Relaxed structures from a DFT study of CH2CCHCCH adsorbed on Mo(110)

They can include metastable forms and reference structures, such as a clean host or a free molecule. Learned potentials proposed many of the starting structures, and made any amorphous part.

A slab (C5H4Mo64), relaxed in rev-vdW-DF2 with the first 32 atoms held:
73
Lattice="10.9074 0 0 -3.6358 10.2836 0 0 0 22.5" pbc="T T F"
Mo 0 0 6
Mo 2.727 0 6
Mo 5.454 0 6
Mo 8.181 0 6
Mo -0.909 2.571 6
Mo 1.818 2.571 6
Mo 4.545 2.571 6
Mo 7.272 2.571 6
Mo -1.818 5.142 6
Mo 0.909 5.142 6
Mo 3.636 5.142 6
Mo 6.363 5.142 6
Mo -2.727 7.713 6
Mo 0 7.713 6
Mo 2.727 7.713 6
Mo 5.454 7.713 6
Mo 0.909 1.285 8.226
Mo 3.636 1.285 8.226
Mo 6.363 1.285 8.226
Mo 9.089 1.285 8.226
Mo 0 3.856 8.226
Mo 2.727 3.856 8.226
Mo 5.454 3.856 8.226
Mo 8.181 3.856 8.226
Mo -0.909 6.427 8.226
Mo 1.818 6.427 8.226
Mo 4.545 6.427 8.226
Mo 7.272 6.427 8.226
Mo -1.818 8.998 8.226
Mo 0.909 8.998 8.226
Mo 3.636 8.998 8.226
Mo 6.363 8.998 8.226
Mo -0.906 2.596 10.433
Mo 4.554 2.58 10.448
Mo 3.644 5.138 10.449
Mo -0.025 7.697 10.447
Mo 2.729 7.668 10.412
Mo 8.182 0.01 10.475
Mo 10.891 0.005 10.505
Mo 1.813 2.575 10.459
Mo 7.294 2.579 10.455
Mo 0.905 5.136 10.454
Mo 6.368 5.148 10.463
Mo 9.081 5.145 10.471
Mo 5.464 7.712 10.464
Mo 8.16 7.73 10.486
Mo -0.91 10.279 10.492
Mo 1.82 10.274 10.459
Mo 0.857 1.344 12.613
Mo -0.031 3.849 12.601
Mo 5.444 3.849 12.586
Mo 8.162 3.821 12.593
Mo 2.72 3.854 12.614
Mo -0.893 6.418 12.58
Mo 1.835 6.409 12.59
Mo 4.566 6.412 12.615
Mo 7.289 6.49 12.609
Mo 0.995 8.891 12.6
Mo 3.682 8.891 12.595
Mo 6.274 1.237 12.669
Mo 9.06 1.263 12.684
Mo 3.54 1.378 12.673
Mo 6.43 9.039 12.73
Mo -1.751 9.125 12.716
C 4.924 0.176 14.075
C -0.077 10.023 14.177
C 3.691 10.176 14.277
C 8.767 0.071 14.571
C 6.148 0.478 14.822
H 5.635 9.395 14.873
H -0.52 9.804 15.16
H 9.075 0.83 15.319
H 6.146 1.154 15.687

A slab (C5H4Mo64), relaxed in rev-vdW-DF2 with the first 32 atoms held:
73
Lattice="10.9074 0 0 -3.6358 10.2836 0 0 0 22.5" pbc="T T F"
Mo 0 0 6
Mo 2.727 0 6
Mo 5.454 0 6
Mo 8.181 0 6
Mo -0.909 2.571 6
Mo 1.818 2.571 6
Mo 4.545 2.571 6
Mo 7.272 2.571 6
Mo -1.818 5.142 6
Mo 0.909 5.142 6
Mo 3.636 5.142 6
Mo 6.363 5.142 6
Mo -2.727 7.713 6
Mo 0 7.713 6
Mo 2.727 7.713 6
Mo 5.454 7.713 6
Mo 0.909 1.285 8.226
Mo 3.636 1.285 8.226
Mo 6.363 1.285 8.226
Mo 9.089 1.285 8.226
Mo 0 3.856 8.226
Mo 2.727 3.856 8.226
Mo 5.454 3.856 8.226
Mo 8.181 3.856 8.226
Mo -0.909 6.427 8.226
Mo 1.818 6.427 8.226
Mo 4.545 6.427 8.226
Mo 7.272 6.427 8.226
Mo -1.818 8.998 8.226
Mo 0.909 8.998 8.226
Mo 3.636 8.998 8.226
Mo 6.363 8.998 8.226
Mo 0 0.008 10.449
Mo 2.694 -0.001 10.428
Mo 8.187 0.008 10.45
Mo 6.381 5.146 10.441
Mo 5.466 7.704 10.449
Mo 5.444 -0.001 10.472
Mo -0.908 2.575 10.461
Mo 1.813 2.586 10.462
Mo 4.555 2.562 10.47
Mo 7.271 2.586 10.466
Mo -1.815 5.137 10.473
Mo 0.922 5.133 10.47
Mo 3.641 5.127 10.487
Mo -0.007 7.69 10.452
Mo 2.724 7.705 10.489
Mo 8.18 7.71 10.457
Mo 0.886 1.308 12.613
Mo 9.087 1.271 12.594
Mo 5.463 3.844 12.65
Mo 8.168 3.82 12.599
Mo 0.039 3.891 12.604
Mo -0.92 6.437 12.58
Mo 4.621 6.386 12.612
Mo 7.282 6.415 12.603
Mo -1.826 9.022 12.599
Mo 0.783 9.043 12.604
Mo 6.372 8.988 12.613
Mo 6.362 1.14 12.698
Mo 3.543 1.349 12.66
Mo 2.724 3.897 12.68
Mo 1.911 6.513 12.699
Mo 3.784 8.902 12.661
C 2.227 9.748 14.077
C 2.212 8.316 14.152
C 4.749 1.553 14.324
C 4.3 2.949 14.458
H 5.17 3.695 14.664
C 5.716 0.688 14.87
H 2.143 7.823 15.133
H 3.571 3.181 15.252
H 6.347 0.91 15.74

A slab (C5H4Mo64), relaxed in rev-vdW-DF2 with the first 32 atoms held:
73
Lattice="10.9074 0 0 -3.6358 10.2836 0 0 0 22.5" pbc="T T F"
Mo 0 0 6
Mo 2.727 0 6
Mo 5.454 0 6
Mo 8.181 0 6
Mo -0.909 2.571 6
Mo 1.818 2.571 6
Mo 4.545 2.571 6
Mo 7.272 2.571 6
Mo -1.818 5.142 6
Mo 0.909 5.142 6
Mo 3.636 5.142 6
Mo 6.363 5.142 6
Mo -2.727 7.713 6
Mo 0 7.713 6
Mo 2.727 7.713 6
Mo 5.454 7.713 6
Mo 0.909 1.285 8.226
Mo 3.636 1.285 8.226
Mo 6.363 1.285 8.226
Mo 9.089 1.285 8.226
Mo 0 3.856 8.226
Mo 2.727 3.856 8.226
Mo 5.454 3.856 8.226
Mo 8.181 3.856 8.226
Mo -0.909 6.427 8.226
Mo 1.818 6.427 8.226
Mo 4.545 6.427 8.226
Mo 7.272 6.427 8.226
Mo -1.818 8.998 8.226
Mo 0.909 8.998 8.226
Mo 3.636 8.998 8.226
Mo 6.363 8.998 8.226
Mo -0.89 2.592 10.428
Mo 7.302 2.594 10.441
Mo -0.009 7.693 10.44
Mo 2.705 7.698 10.444
Mo 8.184 0.014 10.487
Mo 10.9 0.016 10.476
Mo 1.818 2.571 10.463
Mo 4.548 2.569 10.477
Mo -1.814 5.145 10.46
Mo 0.913 5.142 10.468
Mo 3.633 5.139 10.458
Mo 6.362 5.146 10.461
Mo 5.446 7.706 10.455
Mo 8.178 7.714 10.458
Mo -0.9 10.28 10.475
Mo 1.826 10.276 10.477
Mo 0.898 1.264 12.615
Mo 6.297 1.375 12.633
Mo -0.03 3.842 12.585
Mo 2.727 3.843 12.605
Mo 8.165 3.821 12.594
Mo 5.423 3.904 12.614
Mo -0.887 6.442 12.594
Mo 1.835 6.425 12.598
Mo 4.547 6.436 12.607
Mo 7.282 6.423 12.61
Mo -1.777 8.974 12.6
Mo 3.578 1.293 12.67
Mo 9.045 1.26 12.709
Mo 6.495 8.945 12.651
Mo 0.909 8.985 12.662
Mo 3.686 8.983 12.677
C 2.421 9.977 14.101
C 4.859 0.437 14.199
C 8.397 0.02 14.309
C 9.823 0.025 14.524
H 6.709 9.273 14.63
C 3.623 9.683 14.865
H 4.528 0.765 15.198
H 10.267 0.626 15.328
H 3.651 9.007 15.727

A slab (C5H4Mo64), relaxed in rev-vdW-DF2 with the first 32 atoms held:
73
Lattice="10.9074 0 0 -3.6358 10.2836 0 0 0 22.5" pbc="T T F"
Mo 0 0 6
Mo 2.727 0 6
Mo 5.454 0 6
Mo 8.181 0 6
Mo -0.909 2.571 6
Mo 1.818 2.571 6
Mo 4.545 2.571 6
Mo 7.272 2.571 6
Mo -1.818 5.142 6
Mo 0.909 5.142 6
Mo 3.636 5.142 6
Mo 6.363 5.142 6
Mo -2.727 7.713 6
Mo 0 7.713 6
Mo 2.727 7.713 6
Mo 5.454 7.713 6
Mo 0.909 1.285 8.226
Mo 3.636 1.285 8.226
Mo 6.363 1.285 8.226
Mo 9.089 1.285 8.226
Mo 0 3.856 8.226
Mo 2.727 3.856 8.226
Mo 5.454 3.856 8.226
Mo 8.181 3.856 8.226
Mo -0.909 6.427 8.226
Mo 1.818 6.427 8.226
Mo 4.545 6.427 8.226
Mo 7.272 6.427 8.226
Mo -1.818 8.998 8.226
Mo 0.909 8.998 8.226
Mo 3.636 8.998 8.226
Mo 6.363 8.998 8.226
Mo 7.247 2.551 10.427
Mo 6.355 5.094 10.435
Mo 0.915 5.156 10.434
Mo 0.008 7.739 10.443
Mo 2.737 0.015 10.451
Mo 8.182 0.004 10.465
Mo 1.807 2.577 10.472
Mo 4.537 2.563 10.461
Mo 9.974 2.583 10.475
Mo 3.63 5.141 10.462
Mo 9.086 5.125 10.48
Mo -2.711 7.715 10.468
Mo 2.731 7.72 10.456
Mo 5.456 7.712 10.474
Mo -3.625 10.281 10.484
Mo 1.815 10.28 10.469
Mo 0.902 1.27 12.613
Mo 3.619 1.259 12.597
Mo 6.366 1.321 12.598
Mo 9.077 1.318 12.589
Mo 2.733 3.86 12.599
Mo 5.494 3.866 12.582
Mo -0.825 6.406 12.642
Mo 1.841 6.441 12.601
Mo 7.175 6.432 12.589
Mo 4.493 6.45 12.61
Mo 0.91 8.994 12.592
Mo 3.662 9.007 12.607
Mo 0.074 3.831 12.711
Mo 8.217 3.901 12.741
Mo -1.823 8.984 12.675
Mo 6.354 9.024 12.679
C -2.292 7.054 14.087
C 7.61 8.049 14.195
C -1.423 4.74 14.344
C -1.46 6.123 14.798
C -0.373 3.869 14.884
H -0.686 2.882 15.237
H 7.182 8.265 15.188
H 0.373 4.343 15.541
H -0.857 6.427 15.665

A slab (C5H4Mo64), relaxed in rev-vdW-DF2 with the first 32 atoms held:
73
Lattice="10.9074 0 0 -3.6358 10.2836 0 0 0 22.5" pbc="T T F"
Mo 0 0 6
Mo 2.727 0 6
Mo 5.454 0 6
Mo 8.181 0 6
Mo -0.909 2.571 6
Mo 1.818 2.571 6
Mo 4.545 2.571 6
Mo 7.272 2.571 6
Mo -1.818 5.142 6
Mo 0.909 5.142 6
Mo 3.636 5.142 6
Mo 6.363 5.142 6
Mo -2.727 7.713 6
Mo 0 7.713 6
Mo 2.727 7.713 6
Mo 5.454 7.713 6
Mo 0.909 1.285 8.226
Mo 3.636 1.285 8.226
Mo 6.363 1.285 8.226
Mo 9.089 1.285 8.226
Mo 0 3.856 8.226
Mo 2.727 3.856 8.226
Mo 5.454 3.856 8.226
Mo 8.181 3.856 8.226
Mo -0.909 6.427 8.226
Mo 1.818 6.427 8.226
Mo 4.545 6.427 8.226
Mo 7.272 6.427 8.226
Mo -1.818 8.998 8.226
Mo 0.909 8.998 8.226
Mo 3.636 8.998 8.226
Mo 6.363 8.998 8.226
Mo 7.287 2.597 10.427
Mo 6.378 5.157 10.442
Mo 8.178 0.001 10.475
Mo -0.907 2.57 10.452
Mo 1.807 2.586 10.454
Mo 4.563 2.558 10.478
Mo 0.905 5.147 10.453
Mo 3.663 5.129 10.482
Mo -1.809 5.152 10.454
Mo -0.01 7.712 10.457
Mo 2.725 7.714 10.494
Mo 5.447 7.709 10.463
Mo 8.178 7.711 10.466
Mo -0.919 10.267 10.456
Mo 1.811 10.278 10.491
Mo 7.263 10.277 10.451
Mo 0.862 1.27 12.601
Mo 3.514 1.29 12.623
Mo 9.138 1.26 12.62
Mo 2.66 3.789 12.633
Mo -0.014 3.853 12.596
Mo 8.202 3.852 12.58
Mo 1.796 6.418 12.575
Mo 7.287 6.412 12.573
Mo -0.882 6.463 12.608
Mo -1.819 8.99 12.594
Mo 6.332 8.973 12.609
Mo 6.496 1.297 12.659
Mo 5.501 3.86 12.678
Mo 4.509 6.345 12.667
Mo 3.655 8.932 12.665
Mo 0.908 9.089 12.728
C 5.003 0.628 14.073
C 4.145 3.06 14.19
C 2.42 9.924 14.183
C 5.085 1.994 14.574
C 4.495 4.402 14.662
H 3.688 5.138 14.829
H 2.892 9.771 15.169
H 5.729 2.194 15.446
H 5.259 4.462 15.454
